Relaxed structures from a DFT study of the aqueous equilibrium [PdCl(H2O)3]⁺ ⇌ [PdCl(OH)(H2O)2] + H⁺

They can include metastable forms and fragments. Learned potentials proposed many of the starting structures.

A dissolved species (1 Cl, 6 H, 3 O and 1 Pd atoms, charge +1, singlet), relaxed in B3LYP-D4 in a continuum of water:
11
pbc="F F F"
Pd 0.02 0.01 0.374
Cl -0.22 0.105 2.639
O 1.458 1.467 0.429
O -1.414 -1.445 0.239
O 0.298 -0.067 -1.709
H 2.297 1.172 0.028
H 1.682 1.748 1.336
H -2.234 -1.109 -0.168
H -1.677 -1.792 1.111
H -0.048 0.729 -2.151
H -0.162 -0.818 -2.126

A dissolved species (1 Cl, 6 H, 3 O and 1 Pd atoms, charge +1, singlet), relaxed in B3LYP-D4 in a continuum of water:
11
pbc="F F F"
Pd 0.052 -0.096 -0.385
Cl 0.081 -0.882 -2.528
O -0.971 -1.749 0.253
O 1.073 1.583 -0.959
O 0.076 0.66 1.575
H 1.48 1.505 -1.842
H -1.827 -1.518 0.661
H 0.171 -0.043 2.242
H -1.182 -2.37 -0.47
H 1.801 1.792 -0.345
H -0.754 1.119 1.798

A dissolved species (1 Cl, 6 H, 3 O and 1 Pd atoms, charge +1, singlet), relaxed in B3LYP-D4 in a continuum of water:
11
pbc="F F F"
Pd 0.033 0.426 0.07
Cl 0.128 2.649 -0.432
O 1.981 0.464 0.703
O -0.003 -1.623 0.535
O -1.949 0.368 -0.435
H 2.502 1.191 0.316
H 2.457 -0.358 0.48
H 0.107 -2.177 -0.259
H -0.85 -1.902 0.929
H -2.128 -0.269 -1.153
H -2.278 1.228 -0.755

A dissolved species with 12 outer waters (1 Cl, 30 H, 15 O and 1 Pd atoms, charge +1, singlet), relaxed in B3LYP-D4 in a continuum of water:
47
pbc="F F F"
Pd -0.351 1.233 -0.319
Cl -0.989 3.439 -0.034
O 1.208 1.519 0.961
O 0.222 -0.752 -0.552
O -1.973 0.889 -1.514
H 1.848 2.235 0.643
H 1.752 0.677 1.066
H -0.183 -1.108 -1.384
H -0.234 -1.259 0.199
H -1.808 0.107 -2.112
H -2.241 1.674 -2.081
O 0.729 -1.252 3.375
H 0.424 -0.328 3.526
H 1.464 -1.148 2.733
O -3.371 -0.784 0.439
H -2.562 -1.088 0.908
H -3.049 -0.094 -0.17
O 5.219 -0.585 1.138
H 5.682 -1.425 1.284
H 5.552 -0.268 0.283
O 2.87 3.356 0.119
H 3.724 2.962 -0.115
H 2.482 3.675 -0.734
O -1.022 -1.931 1.413
H -1.11 -2.896 1.25
H -0.439 -1.797 2.205
O 1.434 4.202 -2.064
H 1.446 3.564 -2.795
H 0.59 4.029 -1.601
O -3.068 -2.972 -1.291
H -2.549 -3.578 -0.72
H -3.313 -2.23 -0.688
O -2.689 3.028 -2.884
H -2.274 3.1 -3.759
H -2.28 3.736 -2.356
O 2.505 -0.751 1.252
H 2.168 -1.211 0.465
H 3.493 -0.733 1.174
O -1.339 -1.43 -2.636
H -1.98 -2.091 -2.247
H -1.175 -1.686 -3.556
O -0.021 1.451 3.494
H 0.379 1.621 2.614
H -0.974 1.563 3.356
O -1.496 -4.511 0.51
H -1.962 -5.158 1.063
H -0.739 -4.996 0.143

A dissolved species (1 Cl, 5 H, 3 O and 1 Pd atoms, singlet), relaxed in B3LYP-D4 in a continuum of water:
10
pbc="F F F"
Pd 0.332 0.306 0.043
Cl 2.062 1.1 1.332
O -1.297 -0.394 -1.132
O 0.682 1.618 -1.367
O -0.122 -1.198 1.461
H 1.429 2.168 -1.083
H 0.476 -1.171 2.229
H -1.247 -1.351 -1.3
H -1.018 -1.102 1.829
H -1.297 0.024 -2.012

A dissolved species (1 Cl, 5 H, 3 O and 1 Pd atoms, singlet), relaxed in B3LYP-D4 in a continuum of water:
10
pbc="F F F"
Pd 0.016 -0.085 -0.461
Cl 0.949 -1.453 -2.055
O -0.842 1.216 0.987
O 1.72 -0.278 0.78
O -1.59 0.209 -1.54
H -1.502 -0.312 -2.354
H -1.761 1.431 0.75
H 2.391 -0.859 0.381
H 1.511 -0.681 1.641
H -0.892 0.811 1.871

A dissolved species with 12 outer waters (1 Cl, 29 H, 15 O and 1 Pd atoms, singlet), relaxed in B3LYP-D4 in a continuum of water:
46
pbc="F F F"
Pd 0.717 -1.082 0.071
Cl 2.769 -0.52 0.987
O -1.179 -1.541 -0.687
O 1.184 -0.09 -1.586
O 0.163 -2.138 1.788
H 2.136 0.098 -1.546
H 0.608 -1.776 2.615
H -1.237 -2.528 -0.862
H -0.803 -1.953 1.933
H -1.47 -1.084 -1.54
O 0.005 2.259 -1.022
H 0.46 1.415 -1.3
H 0.601 2.998 -1.291
O 1.051 -0.986 3.991
H 1.901 -0.561 3.793
H 0.372 -0.272 3.863
O -0.903 0.802 3.306
H -1.459 0.205 2.766
H -0.367 1.317 2.658
O 1.662 4.423 -1.478
H 2.469 4.215 -1.974
H 1.954 4.508 -0.537
O -2.388 2.184 -2.282
H -2.359 2.781 -3.045
H -1.509 2.294 -1.831
O 0.448 -0.797 -4.037
H 0.793 -0.551 -3.131
H 0.769 -0.102 -4.63
O -2.039 -0.471 -2.918
H -1.223 -0.524 -3.47
H -2.191 0.493 -2.761
O -2.359 -1.179 1.794
H -2.259 -1.224 0.817
H -3.172 -1.662 2.008
O -1.239 -4.161 -1.086
H -0.669 -4.493 -0.346
H -2.116 -4.541 -0.925
O 0.834 2.131 1.583
H 0.448 2.17 0.669
H 1.504 1.424 1.517
O 2.206 4.515 1.224
H 1.769 3.659 1.454
H 3.137 4.398 1.469
O 0.457 -4.773 0.964
H 0.127 -5.392 1.633
H 0.397 -3.885 1.382
